Relaxed structures from a DFT study of a neutral Si atom on In's site in H-covered InP(001)-2×2

They can include metastable forms and reference structures, such as a clean host or a free molecule. Learned potentials proposed many of the starting structures, and made any amorphous part.

A slab (H16In55P64Si), relaxed in r2SCAN+rVV10 with the first 28 atoms held:
136
Lattice="11.7716 0 0 0 11.7716 0 0 0 35" pbc="T T F"
H 0.703 0.703 6
H 6.588 0.703 6
H 2.24 2.24 6
H 8.126 2.24 6
H 5.183 5.183 6
H 11.069 5.183 6
H 0.703 6.588 6
H 6.588 6.588 6
H 2.24 8.126 6
H 8.126 8.126 6
H 5.183 11.069 6
H 11.069 11.069 6
P 1.472 1.472 6.929
P 7.357 1.472 6.929
P 4.414 4.414 6.929
P 10.3 4.414 6.929
P 1.472 7.357 6.929
P 7.357 7.357 6.929
P 4.414 10.3 6.929
P 10.3 10.3 6.929
In 2.943 0 8.4
In 8.829 0 8.4
In 0 2.943 8.4
In 5.886 2.943 8.4
In 2.943 5.886 8.4
In 8.829 5.886 8.4
In 0 8.829 8.4
In 5.886 8.829 8.4
P 4.409 1.506 9.872
P 10.288 1.512 9.873
P 1.506 4.409 9.873
P 7.398 4.402 9.872
P 4.403 7.398 9.873
P 10.295 7.391 9.872
P 1.512 10.288 9.872
P 7.391 10.296 9.873
In 0.032 0.031 11.301
In 5.918 0.033 11.323
In 0.033 5.918 11.322
In 5.919 5.917 11.301
In 3.009 3.009 11.371
In 8.895 3.01 11.391
In 3.009 8.896 11.39
In 8.895 8.896 11.371
P 1.508 1.508 12.78
P 7.392 1.511 12.811
P 4.476 4.475 12.824
P 1.508 7.395 12.81
P 7.395 7.394 12.78
P 10.361 10.362 12.825
P 10.361 4.476 12.854
P 4.475 10.362 12.854
In 8.876 0.048 14.288
In 2.97 0.066 14.289
In 0.065 2.969 14.287
In 5.93 2.992 14.293
In 2.992 5.932 14.287
In 8.858 5.953 14.289
In 0.045 8.876 14.291
In 5.952 8.855 14.287
P 4.437 1.539 15.764
P 10.361 1.504 15.761
P 1.54 4.439 15.756
P 7.39 4.48 15.762
P 4.477 7.388 15.76
P 10.326 7.426 15.765
P 7.425 10.326 15.757
P 1.502 10.364 15.762
In 5.93 0.041 17.178
In 8.88 2.997 17.189
In 0.047 5.926 17.177
In 2.995 8.88 17.186
In 0.042 0.044 17.277
In 2.984 2.991 17.285
In 5.936 5.937 17.277
In 8.878 8.884 17.285
P 7.408 1.512 18.63
P 10.353 4.464 18.644
P 1.519 7.403 18.631
P 4.463 10.347 18.644
P 1.503 1.522 18.771
P 4.467 4.46 18.764
P 7.4 7.417 18.772
P 10.348 10.351 18.779
In 3.024 0.004 20.165
In 8.834 0.1 20.184
In 5.976 2.935 20.162
In 11.752 3.022 20.194
In 8.934 5.911 20.167
In 2.956 5.98 20.16
In 0.09 8.822 20.173
In 5.892 8.934 20.193
P 4.542 1.428 21.637
P 7.498 4.378 21.611
P 1.453 4.538 21.63
P 1.586 10.273 21.638
P 10.246 1.596 21.69
P 10.423 7.34 21.665
P 4.386 7.474 21.653
P 7.328 10.449 21.668
In 0.023 0.015 22.93
In 2.971 2.959 22.877
In 5.98 5.935 22.87
In 8.889 8.915 22.934
In 5.954 0.089 23.34
In 8.811 2.996 23.34
In 0.072 5.926 23.292
In 2.976 8.884 23.293
P 1.527 1.491 24.295
P 4.467 4.458 24.272
P 7.44 7.382 24.294
P 10.303 10.394 24.38
P 10.393 4.421 24.843
P 4.51 10.297 24.845
P 1.5 7.43 24.852
P 7.22 1.704 24.988
Si 5.578 3.241 25.765
In 2.997 0.285 25.967
In 3.234 5.904 25.986
In 8.848 6.134 25.993
In 6.059 8.573 26.048
In 9.104 0.044 26.137
In 0.155 2.697 26.052
In 11.544 8.967 26.069
P 6.573 5.022 26.95
P 2.369 3.705 27.127
P 4.087 2.29 27.231
P 8.171 9.556 27.248
P 0.852 11.125 27.231
P 5.153 6.644 27.512
P 11.073 0.89 27.639
P 9.694 7.966 27.591
H 6.788 4.412 28.21
H 2.184 3.973 28.504
H 7.788 9.817 28.586
H 1.206 10.766 28.554

A slab (H16In55P64Si, net moment 0.9 μB), relaxed in r2SCAN+rVV10 with the first 28 atoms held:
136
Lattice="11.7716 0 0 0 11.7716 0 0 0 35" pbc="T T F"
H 0.703 0.703 6
H 6.588 0.703 6
H 2.24 2.24 6
H 8.126 2.24 6
H 5.183 5.183 6
H 11.069 5.183 6
H 0.703 6.588 6
H 6.588 6.588 6
H 2.24 8.126 6
H 8.126 8.126 6
H 5.183 11.069 6
H 11.069 11.069 6
P 1.472 1.472 6.929
P 7.357 1.472 6.929
P 4.414 4.414 6.929
P 10.3 4.414 6.929
P 1.472 7.357 6.929
P 7.357 7.357 6.929
P 4.414 10.3 6.929
P 10.3 10.3 6.929
In 2.943 0 8.4
In 8.829 0 8.4
In 0 2.943 8.4
In 5.886 2.943 8.4
In 2.943 5.886 8.4
In 8.829 5.886 8.4
In 0 8.829 8.4
In 5.886 8.829 8.4
P 4.409 1.505 9.872
P 10.289 1.512 9.873
P 1.506 4.409 9.873
P 7.398 4.402 9.872
P 4.403 7.397 9.873
P 10.295 7.391 9.872
P 1.512 10.288 9.872
P 7.392 10.295 9.873
In 0.032 0.031 11.302
In 5.918 0.032 11.322
In 0.033 5.918 11.321
In 5.919 5.917 11.302
In 3.01 3.009 11.372
In 8.895 3.01 11.39
In 3.01 8.895 11.389
In 8.896 8.896 11.372
P 1.509 1.507 12.781
P 7.393 1.509 12.81
P 4.478 4.474 12.826
P 1.509 7.394 12.809
P 7.395 7.393 12.781
P 10.362 10.361 12.827
P 10.362 4.476 12.852
P 4.476 10.361 12.853
In 8.876 0.048 14.288
In 2.971 0.064 14.289
In 0.065 2.969 14.287
In 5.932 2.989 14.294
In 2.992 5.932 14.287
In 8.859 5.952 14.289
In 0.047 8.875 14.291
In 5.952 8.855 14.287
P 4.44 1.536 15.765
P 10.362 1.504 15.761
P 1.54 4.439 15.756
P 7.393 4.477 15.762
P 4.478 7.388 15.76
P 10.327 7.424 15.765
P 7.425 10.325 15.757
P 1.504 10.362 15.762
In 5.93 0.038 17.182
In 8.883 2.996 17.193
In 0.049 5.925 17.179
In 2.996 8.879 17.188
In 0.043 0.043 17.275
In 2.986 2.99 17.282
In 5.937 5.934 17.275
In 8.878 8.883 17.283
P 7.409 1.511 18.633
P 1.52 7.401 18.635
P 10.357 4.463 18.651
P 4.464 10.342 18.65
P 1.506 1.521 18.769
P 4.467 4.46 18.763
P 7.401 7.414 18.77
P 10.348 10.35 18.776
In 3.023 0.004 20.166
In 8.837 0.097 20.183
In 5.975 2.936 20.162
In 11.761 3.021 20.198
In 8.933 5.912 20.169
In 2.958 5.978 20.163
In 0.089 8.824 20.173
In 5.894 8.924 20.197
P 4.541 1.428 21.638
P 7.496 4.379 21.613
P 1.46 4.537 21.64
P 1.584 10.274 21.641
P 10.248 1.596 21.689
P 10.422 7.341 21.668
P 4.387 7.468 21.663
P 7.329 10.445 21.666
In 0.026 0.021 22.932
In 2.979 2.958 22.89
In 5.981 5.929 22.884
In 8.885 8.912 22.937
In 5.95 0.081 23.338
In 8.817 3.001 23.338
In 0.067 5.922 23.295
In 2.977 8.888 23.295
P 1.523 1.498 24.307
P 4.484 4.442 24.299
P 7.433 7.387 24.307
P 10.304 10.394 24.38
P 10.385 4.427 24.849
P 1.5 7.428 24.855
P 4.502 10.304 24.85
P 7.223 1.699 24.986
Si 5.589 3.234 25.817
In 2.992 0.289 25.978
In 3.226 5.9 26.002
In 8.845 6.141 26.005
In 9.094 0.042 26.138
In 0.143 2.706 26.059
In 6.044 8.581 26.056
In 11.547 8.966 26.073
P 6.57 5.036 26.98
P 2.355 3.708 27.144
P 8.164 9.565 27.249
P 0.841 11.126 27.234
P 4.078 2.287 27.258
P 5.133 6.66 27.524
P 11.049 0.894 27.632
P 9.698 7.977 27.594
H 6.787 4.445 28.248
H 2.166 3.988 28.518
H 7.789 9.835 28.587
H 1.186 10.771 28.561

A slab (H16In55P64Si), relaxed in r2SCAN+rVV10 with the first 28 atoms held:
136
Lattice="11.7716 0 0 0 11.7716 0 0 0 35" pbc="T T F"
H 0.703 0.703 6
H 6.588 0.703 6
H 2.24 2.24 6
H 8.126 2.24 6
H 5.183 5.183 6
H 11.069 5.183 6
H 0.703 6.588 6
H 6.588 6.588 6
H 2.24 8.126 6
H 8.126 8.126 6
H 5.183 11.069 6
H 11.069 11.069 6
P 1.472 1.472 6.929
P 7.357 1.472 6.929
P 4.414 4.414 6.929
P 10.3 4.414 6.929
P 1.472 7.357 6.929
P 7.357 7.357 6.929
P 4.414 10.3 6.929
P 10.3 10.3 6.929
In 2.943 0 8.4
In 8.829 0 8.4
In 0 2.943 8.4
In 5.886 2.943 8.4
In 2.943 5.886 8.4
In 8.829 5.886 8.4
In 0 8.829 8.4
In 5.886 8.829 8.4
P 4.407 1.507 9.872
P 10.29 1.51 9.873
P 1.507 4.407 9.871
P 7.394 4.406 9.874
P 4.407 7.394 9.874
P 10.293 7.393 9.872
P 1.51 10.29 9.873
P 7.393 10.293 9.871
In 0.032 0.032 11.309
In 5.918 0.031 11.315
In 0.032 5.917 11.315
In 5.918 5.918 11.316
In 3.008 3.008 11.375
In 8.894 3.011 11.384
In 3.011 8.894 11.384
In 8.896 8.896 11.375
P 1.508 1.508 12.792
P 7.393 1.507 12.799
P 4.471 4.471 12.837
P 10.362 4.476 12.844
P 1.508 7.393 12.799
P 7.398 7.398 12.794
P 4.476 10.361 12.844
P 10.361 10.361 12.835
In 2.977 0.058 14.289
In 8.871 0.054 14.289
In 0.057 2.976 14.29
In 5.931 2.975 14.29
In 2.977 5.933 14.291
In 8.871 5.951 14.29
In 0.053 8.869 14.288
In 5.95 8.87 14.291
P 7.396 4.468 15.745
P 4.469 7.396 15.75
P 4.448 1.519 15.772
P 10.356 1.508 15.765
P 1.519 4.448 15.77
P 10.346 7.417 15.772
P 7.417 10.346 15.77
P 1.509 10.356 15.761
In 5.931 0.043 17.232
In 8.874 2.997 17.196
In 0.045 5.929 17.232
In 5.932 5.928 17.238
In 2.995 8.876 17.196
In 0.046 0.042 17.265
In 2.98 2.982 17.26
In 8.89 8.892 17.259
P 7.396 1.554 18.68
P 4.461 4.46 18.724
P 10.312 4.469 18.687
P 1.553 7.397 18.68
P 7.406 7.404 18.716
P 4.468 10.313 18.687
P 1.515 1.514 18.754
P 10.352 10.35 18.761
In 3.03 0.013 20.175
In 8.845 0.095 20.172
In 0.003 3.018 20.172
In 5.934 2.99 20.193
In 3.001 5.944 20.19
In 8.873 5.936 20.192
In 0.084 8.833 20.175
In 5.926 8.862 20.189
P 1.448 4.538 21.622
P 1.614 10.252 21.633
P 7.328 10.418 21.622
P 4.541 1.445 21.651
P 10.248 1.617 21.654
P 7.315 4.551 21.735
P 10.421 7.324 21.651
P 4.547 7.319 21.756
In 0.052 0.041 22.909
In 3.023 3.038 22.889
Si 5.938 5.927 22.939
In 8.829 8.844 22.889
In 5.949 0.031 23.292
In 8.825 3.042 23.292
In 0.062 5.915 23.292
In 3.013 8.854 23.295
P 4.601 4.601 24.185
P 7.264 7.265 24.185
P 1.54 1.545 24.283
P 10.322 10.325 24.284
P 7.412 1.518 24.83
P 10.346 4.453 24.83
P 1.521 7.403 24.832
P 4.461 10.344 24.832
In 2.923 0.297 26.015
In 0.11 2.733 26.024
In 5.737 3.099 25.982
In 3.277 5.911 25.989
In 8.766 6.13 25.981
In 5.953 8.587 25.989
In 11.569 8.941 26.016
In 9.132 11.754 26.024
P 2.302 3.744 27.087
P 8.12 9.563 27.088
P 6.64 5.225 27.205
P 0.771 11.094 27.178
P 3.87 2.192 27.456
P 9.672 7.996 27.456
P 10.98 0.885 27.551
P 5.079 6.785 27.576
H 2.023 4.155 28.413
H 7.708 9.844 28.413
H 6.991 4.873 28.53
H 1.115 10.751 28.507

A slab (H16In55P64Si), relaxed in r2SCAN+rVV10 with the first 28 atoms held:
136
Lattice="11.7716 0 0 0 11.7716 0 0 0 35" pbc="T T F"
H 0.703 0.703 6
H 6.588 0.703 6
H 2.24 2.24 6
H 8.126 2.24 6
H 5.183 5.183 6
H 11.069 5.183 6
H 0.703 6.588 6
H 6.588 6.588 6
H 2.24 8.126 6
H 8.126 8.126 6
H 5.183 11.069 6
H 11.069 11.069 6
P 1.472 1.472 6.929
P 7.357 1.472 6.929
P 4.414 4.414 6.929
P 10.3 4.414 6.929
P 1.472 7.357 6.929
P 7.357 7.357 6.929
P 4.414 10.3 6.929
P 10.3 10.3 6.929
In 2.943 0 8.4
In 8.829 0 8.4
In 0 2.943 8.4
In 5.886 2.943 8.4
In 2.943 5.886 8.4
In 8.829 5.886 8.4
In 0 8.829 8.4
In 5.886 8.829 8.4
P 4.41 1.505 9.872
P 10.287 1.513 9.874
P 1.505 4.41 9.871
P 7.399 4.401 9.874
P 4.402 7.398 9.873
P 10.296 7.391 9.872
P 1.512 10.288 9.873
P 7.391 10.295 9.871
In 0.032 0.033 11.302
In 5.917 0.031 11.321
In 0.034 5.919 11.321
In 5.919 5.917 11.302
In 3.009 3.01 11.368
In 8.895 3.01 11.396
In 3.01 8.896 11.392
In 8.895 8.896 11.368
P 1.51 1.509 12.779
P 7.391 1.505 12.812
P 4.474 4.475 12.823
P 1.508 7.394 12.813
P 7.395 7.396 12.779
P 10.361 10.36 12.823
P 10.365 4.479 12.855
P 4.476 10.362 12.856
In 8.873 0.039 14.289
In 2.971 0.069 14.29
In 0.073 2.974 14.289
In 5.923 2.986 14.289
In 2.992 5.931 14.291
In 8.861 5.96 14.288
In 0.043 8.876 14.29
In 5.953 8.855 14.29
P 10.364 1.502 15.749
P 7.387 4.479 15.745
P 4.43 1.543 15.773
P 1.55 4.436 15.77
P 4.481 7.384 15.762
P 10.322 7.435 15.773
P 7.43 10.315 15.77
P 1.498 10.368 15.758
In 5.928 0.039 17.174
In 8.877 2.995 17.164
In 0.051 5.933 17.175
In 2.992 8.881 17.175
In 0.04 0.05 17.273
In 2.992 2.995 17.318
In 5.938 5.923 17.273
In 8.878 8.879 17.318
P 7.409 1.524 18.619
P 10.342 4.458 18.626
P 1.521 7.408 18.628
P 4.46 10.346 18.634
P 1.482 1.524 18.789
P 4.498 4.458 18.795
P 7.409 7.367 18.79
P 10.343 10.383 18.794
In 3.027 0.007 20.16
In 8.814 0.131 20.195
In 6.005 2.916 20.197
In 11.74 3.053 20.197
In 8.95 5.865 20.2
In 2.964 5.99 20.16
In 0.092 8.838 20.16
In 5.88 8.901 20.16
P 4.531 1.438 21.637
P 1.448 4.547 21.611
P 10.431 7.336 21.639
P 1.576 10.292 21.626
P 7.322 10.42 21.609
P 7.602 4.265 21.747
P 4.409 7.459 21.652
P 10.155 1.712 21.769
In 0.029 0.069 22.915
In 2.982 3.002 22.883
In 5.977 5.893 22.915
In 8.866 8.887 22.883
Si 8.867 2.998 23.232
In 5.963 0.052 23.271
In 0.044 5.904 23.276
In 2.978 8.889 23.298
P 1.539 1.51 24.28
P 4.44 4.482 24.278
P 7.391 7.427 24.28
P 10.361 10.329 24.278
P 7.535 1.655 24.648
P 10.214 4.335 24.653
P 1.503 7.385 24.845
P 4.483 10.365 24.842
In 9.149 0.008 25.961
In 2.929 0.293 26.027
In 0.094 2.726 25.967
In 5.709 3.08 25.958
In 3.242 5.875 26.037
In 8.798 6.166 25.965
In 5.993 8.627 26.033
In 11.576 8.943 26.029
P 2.269 3.701 27.145
P 8.161 9.613 27.142
P 6.66 5.213 27.163
P 0.759 11.113 27.183
P 10.963 0.907 27.525
P 3.864 2.154 27.503
P 9.709 8.022 27.506
P 5.1 6.77 27.554
H 1.934 4.019 28.484
H 7.007 4.857 28.488
H 7.841 9.952 28.479
H 1.083 10.787 28.522

A slab (H16In55P64Si), relaxed in r2SCAN+rVV10 with the first 28 atoms held:
136
Lattice="11.7716 0 0 0 11.7716 0 0 0 35" pbc="T T F"
H 0.703 0.703 6
H 6.588 0.703 6
H 2.24 2.24 6
H 8.126 2.24 6
H 5.183 5.183 6
H 11.069 5.183 6
H 0.703 6.588 6
H 6.588 6.588 6
H 2.24 8.126 6
H 8.126 8.126 6
H 5.183 11.069 6
H 11.069 11.069 6
P 1.472 1.472 6.929
P 7.357 1.472 6.929
P 4.414 4.414 6.929
P 10.3 4.414 6.929
P 1.472 7.357 6.929
P 7.357 7.357 6.929
P 4.414 10.3 6.929
P 10.3 10.3 6.929
In 2.943 0 8.4
In 8.829 0 8.4
In 0 2.943 8.4
In 5.886 2.943 8.4
In 2.943 5.886 8.4
In 8.829 5.886 8.4
In 0 8.829 8.4
In 5.886 8.829 8.4
P 4.406 1.505 9.875
P 10.29 1.511 9.871
P 1.506 4.407 9.87
P 7.399 4.406 9.875
P 4.404 7.397 9.871
P 10.295 7.391 9.875
P 1.512 10.289 9.874
P 7.392 10.293 9.87
In 0.031 0.033 11.305
In 5.915 0.025 11.318
In 0.035 5.916 11.32
In 5.923 5.927 11.306
In 3 3.004 11.375
In 8.902 3.013 11.387
In 3.012 8.893 11.388
In 8.894 8.896 11.374
P 1.494 1.511 12.798
P 7.399 1.504 12.792
P 4.475 4.475 12.815
P 1.514 7.389 12.805
P 7.391 7.407 12.798
P 10.36 10.363 12.828
P 10.374 4.47 12.856
P 4.481 10.349 12.856
In 2.969 0.053 14.278
In 8.872 0.052 14.286
In 0.056 2.969 14.327
In 5.936 2.985 14.263
In 2.996 5.928 14.285
In 8.87 5.955 14.279
In 0.049 8.871 14.28
In 5.952 8.865 14.327
P 4.448 1.535 15.736
P 7.393 4.468 15.732
P 10.323 1.505 15.794
P 1.573 4.431 15.777
P 4.486 7.356 15.781
P 10.335 7.424 15.757
P 1.504 10.354 15.753
P 7.423 10.365 15.79
In 5.911 0.08 17.209
In 8.839 3.015 17.218
In 0.06 5.926 17.17
In 2.994 8.867 17.179
In 0.041 0.035 17.263
In 3.027 2.963 17.291
In 5.964 5.893 17.283
In 8.885 8.886 17.273
P 10.361 4.455 18.626
P 1.555 7.366 18.631
P 4.471 10.337 18.626
P 1.522 1.509 18.739
P 7.412 7.398 18.74
P 7.27 1.649 18.765
P 10.335 10.364 18.761
P 4.605 4.321 18.854
In 3.078 0.043 20.139
Si 5.967 2.951 20.141
In 8.895 5.858 20.14
In 8.82 0.117 20.185
In 0.014 3.016 20.154
In 3 5.936 20.176
In 0.098 8.815 20.157
In 5.895 8.897 20.154
P 4.696 1.576 21.477
P 7.352 4.23 21.456
P 10.298 1.579 21.632
P 1.462 4.517 21.603
P 10.425 7.281 21.612
P 4.407 7.462 21.631
P 1.644 10.271 21.586
P 7.346 10.397 21.603
In 0.09 0.011 22.882
In 3.046 3.004 22.854
In 5.937 5.859 22.853
In 8.894 8.852 22.881
In 5.988 0.054 23.247
In 8.841 2.966 23.246
In 0.076 5.905 23.279
In 2.99 8.877 23.281
P 1.605 1.482 24.233
P 7.442 7.319 24.232
P 4.485 4.438 24.303
P 10.374 10.32 24.269
P 7.424 1.501 24.838
P 10.354 4.425 24.787
P 1.544 7.379 24.828
P 4.501 10.341 24.789
In 2.969 0.272 26.013
In 0.165 2.713 25.954
In 5.704 3.034 26.038
In 3.264 5.85 26.036
In 8.842 6.146 26.009
In 6.033 8.579 25.955
In 11.592 8.917 26.008
In 9.16 11.726 26.01
P 8.18 9.555 27.131
P 2.296 3.68 27.163
P 6.684 5.191 27.178
P 0.807 11.073 27.151
P 11.029 0.878 27.493
P 5.13 6.766 27.526
P 9.745 8.001 27.523
P 3.857 2.119 27.55
H 1.924 3.997 28.491
H 7.021 4.865 28.514
H 7.802 9.873 28.458
H 1.141 10.745 28.487

A slab (H16In55P64Si), relaxed in r2SCAN+rVV10 with the first 28 atoms held:
136
Lattice="11.7716 0 0 0 11.7716 0 0 0 35" pbc="T T F"
H 0.703 0.703 6
H 6.588 0.703 6
H 2.24 2.24 6
H 8.126 2.24 6
H 5.183 5.183 6
H 11.069 5.183 6
H 0.703 6.588 6
H 6.588 6.588 6
H 2.24 8.126 6
H 8.126 8.126 6
H 5.183 11.069 6
H 11.069 11.069 6
P 1.472 1.472 6.929
P 7.357 1.472 6.929
P 4.414 4.414 6.929
P 10.3 4.414 6.929
P 1.472 7.357 6.929
P 7.357 7.357 6.929
P 4.414 10.3 6.929
P 10.3 10.3 6.929
In 2.943 0 8.4
In 8.829 0 8.4
In 0 2.943 8.4
In 5.886 2.943 8.4
In 2.943 5.886 8.4
In 8.829 5.886 8.4
In 0 8.829 8.4
In 5.886 8.829 8.4
P 4.415 1.497 9.879
P 10.286 1.515 9.871
P 1.496 4.415 9.878
P 7.4 4.401 9.865
P 4.401 7.399 9.865
P 10.304 7.386 9.879
P 1.515 10.286 9.871
P 7.386 10.304 9.879
In 0.033 0.032 11.294
In 5.919 5.918 11.282
In 5.92 0.033 11.355
In 3.003 3.004 11.361
In 8.894 3.014 11.387
In 0.033 5.919 11.355
In 3.014 8.894 11.387
In 8.903 8.903 11.361
P 1.505 1.505 12.775
P 7.389 1.545 12.831
P 4.479 4.478 12.803
P 1.544 7.389 12.83
P 7.393 7.392 12.758
P 10.366 10.365 12.821
P 10.327 4.483 12.875
P 4.484 10.327 12.875
In 2.971 0.057 14.275
In 8.88 0.059 14.276
In 0.055 2.969 14.276
In 5.907 3.025 14.309
In 3.027 5.908 14.309
In 8.824 5.98 14.308
In 5.979 8.822 14.308
In 0.058 8.878 14.276
P 4.439 1.536 15.739
P 1.538 4.438 15.735
P 10.331 7.43 15.74
P 1.53 10.338 15.748
P 7.431 10.33 15.735
P 10.338 1.53 15.752
P 7.256 4.612 15.865
P 4.611 7.256 15.867
In 5.933 0.043 17.152
In 8.846 3.029 17.192
In 0.047 5.929 17.152
Si 5.934 5.932 17.229
In 3.025 8.85 17.192
In 0.049 0.045 17.259
In 3.024 3.026 17.252
In 8.851 8.853 17.253
P 7.404 1.512 18.6
P 10.357 4.466 18.609
P 4.606 4.606 18.576
P 7.266 7.266 18.572
P 1.513 7.403 18.6
P 4.467 10.356 18.609
P 1.541 1.541 18.718
P 10.331 10.33 18.726
In 3.035 0.024 20.144
In 8.846 0.09 20.144
In 0.013 3.022 20.144
In 5.994 2.985 20.103
In 8.883 5.882 20.105
In 2.998 6.005 20.103
In 0.079 8.833 20.144
In 5.871 8.87 20.105
P 1.483 4.547 21.547
P 7.324 10.389 21.548
P 4.548 1.482 21.574
P 10.275 1.596 21.614
P 7.48 4.391 21.598
P 10.39 7.323 21.575
P 4.393 7.478 21.624
P 1.598 10.273 21.587
In 0.059 0.039 22.88
In 2.989 3.007 22.872
In 5.945 5.925 22.897
In 8.866 8.883 22.873
In 5.95 0.035 23.231
In 0.065 5.921 23.231
In 8.87 3.002 23.276
In 2.974 8.897 23.276
P 1.527 1.525 24.262
P 4.462 4.461 24.279
P 7.41 7.409 24.277
P 10.347 10.345 24.264
P 7.403 1.512 24.808
P 10.36 4.468 24.807
P 1.515 7.401 24.808
P 4.47 10.357 24.807
In 2.928 0.306 26.001
In 0.121 2.74 26.001
In 5.684 3.055 26.01
In 3.243 5.869 26.01
In 8.817 6.188 26.009
In 6.003 8.628 26.009
In 11.566 8.943 26.002
In 9.132 11.751 26.002
P 2.274 3.71 27.167
P 6.657 5.215 27.164
P 8.161 9.598 27.167
P 0.771 11.101 27.154
P 10.98 0.892 27.52
P 3.835 2.147 27.532
P 5.094 6.779 27.529
P 9.724 8.036 27.532
H 1.933 4.041 28.501
H 6.993 4.88 28.498
H 7.828 9.936 28.5
H 1.108 10.765 28.487

A slab (H16In55P64Si, net moment 0.7 μB), relaxed in r2SCAN+rVV10 with the first 28 atoms held:
136
Lattice="11.7716 0 0 0 11.7716 0 0 0 35" pbc="T T F"
H 0.703 0.703 6
H 6.588 0.703 6
H 2.24 2.24 6
H 8.126 2.24 6
H 5.183 5.183 6
H 11.069 5.183 6
H 0.703 6.588 6
H 6.588 6.588 6
H 2.24 8.126 6
H 8.126 8.126 6
H 5.183 11.069 6
H 11.069 11.069 6
P 1.472 1.472 6.929
P 7.357 1.472 6.929
P 4.414 4.414 6.929
P 10.3 4.414 6.929
P 1.472 7.357 6.929
P 7.357 7.357 6.929
P 4.414 10.3 6.929
P 10.3 10.3 6.929
In 2.943 0 8.4
In 8.829 0 8.4
In 0 2.943 8.4
In 5.886 2.943 8.4
In 2.943 5.886 8.4
In 8.829 5.886 8.4
In 0 8.829 8.4
In 5.886 8.829 8.4
P 4.399 1.512 9.877
P 10.29 1.51 9.866
P 1.516 4.402 9.877
P 7.396 4.404 9.866
P 4.405 7.395 9.873
P 10.288 7.402 9.877
P 1.509 10.291 9.872
P 7.398 10.285 9.877
In 0.029 0.034 11.302
In 5.912 0.026 11.303
In 0.037 5.923 11.303
In 5.92 5.914 11.302
In 3.009 3.008 11.403
In 8.895 3.01 11.371
In 3.009 8.895 11.381
In 8.894 8.895 11.403
P 1.474 1.514 12.807
P 7.394 1.509 12.782
P 10.361 4.475 12.827
P 1.508 7.394 12.795
P 7.4 7.359 12.808
P 4.475 10.361 12.84
P 4.509 4.468 12.852
P 10.354 10.394 12.852
In 2.965 0.059 14.274
In 8.852 0.086 14.306
In 0.023 2.991 14.307
In 5.97 2.965 14.307
In 2.994 5.938 14.274
In 8.878 5.91 14.308
In 5.943 8.849 14.274
In 0.051 8.878 14.274
P 4.435 1.541 15.738
P 1.542 4.435 15.734
P 4.494 7.368 15.745
P 10.321 7.428 15.738
P 7.427 10.321 15.734
P 1.482 10.38 15.742
P 10.223 1.638 15.871
P 7.524 4.337 15.869
In 5.967 0.078 17.131
In 0.005 5.888 17.131
Si 8.873 2.989 17.154
In 2.988 8.877 17.151
In 0.017 0.07 17.257
In 2.99 2.994 17.263
In 5.959 5.9 17.257
In 8.876 8.879 17.263
P 7.543 1.657 18.468
P 10.202 4.316 18.471
P 1.489 7.375 18.578
P 4.485 10.371 18.584
P 1.517 1.514 18.724
P 4.461 4.465 18.731
P 7.399 7.403 18.724
P 10.35 10.347 18.731
In 3.045 0.005 20.134
In 8.865 0.132 20.106
In 6.006 2.967 20.105
In 11.73 2.993 20.104
In 8.891 5.856 20.103
In 2.939 5.985 20.133
In 0.087 8.813 20.133
In 5.878 8.919 20.134
P 1.4 4.53 21.54
P 7.33 10.46 21.542
P 4.573 1.446 21.568
P 10.267 1.594 21.628
P 7.481 4.38 21.601
P 10.415 7.287 21.567
P 4.377 7.484 21.603
P 1.598 10.262 21.576
In 2.977 2.996 22.812
In 8.864 8.882 22.813
In 0.062 0.026 22.873
In 5.93 5.929 22.873
In 5.951 0.037 23.253
In 8.859 3.002 23.284
In 0.051 5.909 23.252
In 2.974 8.888 23.266
P 1.534 1.52 24.24
P 4.438 4.455 24.24
P 7.405 7.421 24.24
P 10.34 10.325 24.24
P 7.399 1.513 24.817
P 10.348 4.462 24.818
P 1.509 7.395 24.802
P 4.465 10.351 24.803
In 2.925 0.302 25.989
In 0.123 2.728 25.984
In 5.664 3.059 25.983
In 3.236 5.86 25.989
In 8.8 6.196 25.983
In 6 8.623 25.989
In 11.558 8.934 25.989
In 9.132 11.736 25.984
P 6.644 5.215 27.133
P 0.769 11.09 27.137
P 2.268 3.705 27.152
P 8.154 9.591 27.152
P 10.981 0.878 27.502
P 3.83 2.146 27.52
P 5.085 6.774 27.507
P 9.713 8.029 27.52
H 1.926 4.039 28.485
H 6.985 4.874 28.464
H 7.821 9.934 28.485
H 1.106 10.754 28.47
